Relaxed point defects in Ru4AlGe3 (R3)

Each is one defect in a periodic cell, named by the atoms that it adds and removes. Nearby atoms may have rearranged, and its site needn't be the most stable one. Unless it was free, the lattice is the bulk crystal's, which may come from another functional.

One Ru vacancy (Al8Ge24Ru31), relaxed in r2SCAN:
63
Lattice="-6.8043 3.9284 5.6135 -6.8043 -3.9284 -5.6135 0 -7.8569 5.6135" pbc="T T T"
Ge -6.194 -5.561 -3.572
Ge -8.524 -3.641 -3.572
Ge -5.695 -2.583 -3.572
Ru -7.713 -5.38 -1.57
Ru -5.093 -3.99 -1.57
Ru -7.607 -2.415 -1.57
Ge -5.711 -6.51 -0.752
Ge -9.586 -3.584 -0.752
Ge -5.115 -1.691 -0.752
Ge -8.537 -7.615 -0.736
Ge -2.746 -3.585 -0.736
Ge -9.131 -0.585 -0.736
Al -6.804 -3.928 0.288
Ru -7.682 -9.322 1.242
Ru -5.082 -7.916 1.228
Ru -7.613 -6.323 1.218
Ru -11.118 -3.426 1.228
Ru -4.326 -3.432 1.218
Ru -8.473 -2.03 1.218
Ru -1.694 -1.992 1.242
Ru -11.036 -0.472 1.242
Ru -4.212 -0.444 1.228
Ge -2.763 -7.555 2.064
Ge -9.554 -7.536 2.053
Ge -11.965 -5.615 2.064
Ge -5.146 -5.633 2.077
Ge -9.11 -4.512 2.077
Ge -2.305 -4.506 2.053
Ge -6.157 -1.64 2.077
Ge -8.553 0.257 2.053
Ge -5.684 1.384 2.064
Ru -6.804 -3.928 2.758
Al -6.79 -7.858 3.079
Al -10.214 -1.976 3.079
Al -3.408 -1.952 3.079
Ru -4.276 -7.36 4.048
Ru -11.138 -7.337 3.983
Ru -8.479 -5.954 4.046
Ru -1.685 -5.977 3.983
Ru -11.04 -4.402 4.048
Ru -4.213 -4.365 4.046
Ru -7.722 -1.466 4.046
Ru -5.097 -0.023 4.048
Ru -7.59 1.529 3.983
Ge -2.133 -8.374 4.872
Ge -12.99 -5.751 4.872
Ge -6.153 -5.577 4.879
Ge -8.558 -3.668 4.879
Ge -5.702 -2.54 4.879
Ge -5.29 2.34 4.872
Ru -6.8 -7.862 5.548
Ru -10.213 -1.966 5.548
Ru -3.4 -1.958 5.548
Al -10.226 -5.925 5.882
Al -3.364 -5.893 5.882
Al -6.823 0.033 5.882
Ru -7.7 -5.375 6.847
Ru -5.104 -3.98 6.847
Ru -7.609 -2.43 6.847
Ru -10.198 -5.911 8.359
Ru -3.391 -5.877 8.359
Ru -6.824 0.002 8.359
Al -6.804 -3.928 8.816

One Al vacancy (Al7Ge24Ru32), relaxed in r2SCAN:
63
Lattice="-6.8043 3.9284 5.6135 -6.8043 -3.9284 -5.6135 0 -7.8569 5.6135" pbc="T T T"
Ge -6.164 -5.59 -3.574
Ge -8.564 -3.652 -3.574
Ge -5.686 -2.542 -3.574
Ru -7.649 -5.321 -1.537
Ru -5.176 -3.963 -1.537
Ru -7.589 -2.501 -1.537
Ge -8.544 -7.597 -0.764
Ge -5.652 -6.491 -0.765
Ge -9.601 -3.645 -0.765
Ge -2.757 -3.6 -0.764
Ge -5.161 -1.648 -0.765
Ge -9.113 -0.587 -0.764
Ge -6.158 -9.502 -0.735
Ge -11.955 -1.701 -0.735
Ge -2.301 -0.581 -0.735
Ru -6.805 -3.928 0.532
Ru -7.569 -6.272 1.137
Ru -4.392 -3.418 1.137
Ru -8.453 -2.094 1.137
Ru -7.72 -9.31 1.242
Ru -5.098 -7.883 1.229
Ru -11.083 -3.429 1.229
Ru -1.686 -2.03 1.242
Ru -4.233 -0.472 1.229
Ru -11.008 -0.444 1.242
Ge -2.783 -7.525 2.049
Ge -11.931 -5.612 2.049
Ge -5.7 1.353 2.049
Ge -9.543 -7.52 2.062
Ge -5.249 -5.567 2.106
Ge -9.001 -4.456 2.106
Ge -2.325 -4.504 2.062
Ge -6.163 -1.762 2.106
Ge -8.546 0.239 2.062
Al -6.836 -7.826 3.061
Al -10.164 -1.952 3.061
Al -3.413 -2.007 3.061
Ru -11.123 -7.362 4.023
Ru -4.313 -7.339 4.024
Ru -1.672 -5.951 4.023
Ru -8.492 -5.932 4.035
Ru -11.004 -4.381 4.024
Ru -4.225 -4.388 4.035
Ru -7.696 -1.464 4.035
Ru -5.097 -0.065 4.024
Ru -7.619 1.529 4.023
Ge -6.193 -5.556 4.856
Ge -8.52 -3.643 4.856
Ge -5.7 -2.585 4.856
Ru -6.832 -7.86 5.541
Ru -3.386 -1.986 5.541
Ru -10.196 -1.938 5.541
Al -10.204 -5.885 5.883
Al -3.411 -5.894 5.883
Al -6.799 -0.006 5.883
Ru -7.715 -5.391 6.848
Ru -5.083 -3.985 6.848
Ru -7.616 -2.408 6.848
Ru -10.208 -5.889 8.365
Ru -3.404 -5.895 8.365
Ru -6.801 0 8.365
Al -6.805 -3.928 8.694
Ru -6.805 -3.928 11.171

One Ge vacancy (Al8Ge23Ru32), relaxed in r2SCAN:
63
Lattice="-6.8043 3.9284 5.6135 -6.8043 -3.9284 -5.6135 0 -7.8569 5.6135" pbc="T T T"
Ge -6.13 -5.567 -3.566
Ge -8.549 -3.661 -3.548
Ge -5.686 -2.518 -3.547
Ru -7.704 -5.4 -1.583
Ru -5.099 -3.966 -1.608
Ru -7.628 -2.43 -1.593
Ge -6.149 -9.515 -0.752
Ge -5.677 -6.472 -0.753
Ge -2.801 -3.598 -0.78
Ge -8.54 -7.601 -0.741
Ge -9.559 -3.606 -0.708
Ge -11.925 -1.702 -0.688
Ge -5.201 -1.677 -0.74
Ge -2.292 -0.582 -0.726
Ge -9.096 -0.649 -0.641
Ru -6.847 0.049 0.072
Al -6.827 -3.908 0.267
Ru -7.698 -9.297 1.21
Ru -5.078 -7.915 1.222
Ru -7.603 -6.351 1.226
Ru -11.114 -3.445 1.216
Ru -4.315 -3.422 1.213
Ru -1.691 -2.026 1.227
Ru -4.235 -0.467 1.231
Ru -10.91 -0.368 1.251
Ge -2.302 -4.527 2.05
Ge -6.267 -1.64 2.018
Ru -8.509 -0.002 1.983
Ge -9.554 -7.533 2.099
Ge -2.764 -7.521 2.061
Ge -11.944 -5.628 2.068
Ge -5.147 -5.619 2.066
Ge -9.076 -4.498 2.05
Ge -5.688 1.367 2.11
Ru -6.806 -3.924 2.736
Al -10.107 -1.993 3.009
Al -6.807 -7.867 3.117
Al -3.421 -1.957 3.076
Ru -4.312 -7.372 4.023
Ru -1.68 -5.965 4.026
Ru -8.46 -5.942 4.041
Ru -11.002 -4.376 4.023
Ru -4.192 -4.376 4.047
Ru -7.736 -1.341 4.014
Ru -5.086 -0.057 4.048
Ru -7.652 1.497 3.966
Ru -11.09 -7.369 4.056
Ge -8.506 -3.629 4.844
Ge -6.147 -5.566 4.882
Ge -5.714 -2.547 4.859
Ru -10.192 -1.962 5.515
Ru -3.396 -1.981 5.549
Al -10.161 -5.875 5.86
Al -3.395 -5.911 5.89
Al -6.799 0.02 5.904
Ru -5.074 -3.994 6.845
Ru -7.593 -2.43 6.836
Ru -7.721 -5.44 6.903
Ru -10.105 -5.93 8.317
Ru -3.394 -5.897 8.362
Ru -6.816 0.006 8.371
Al -6.783 -3.922 8.704
Ru -6.795 -3.946 11.183
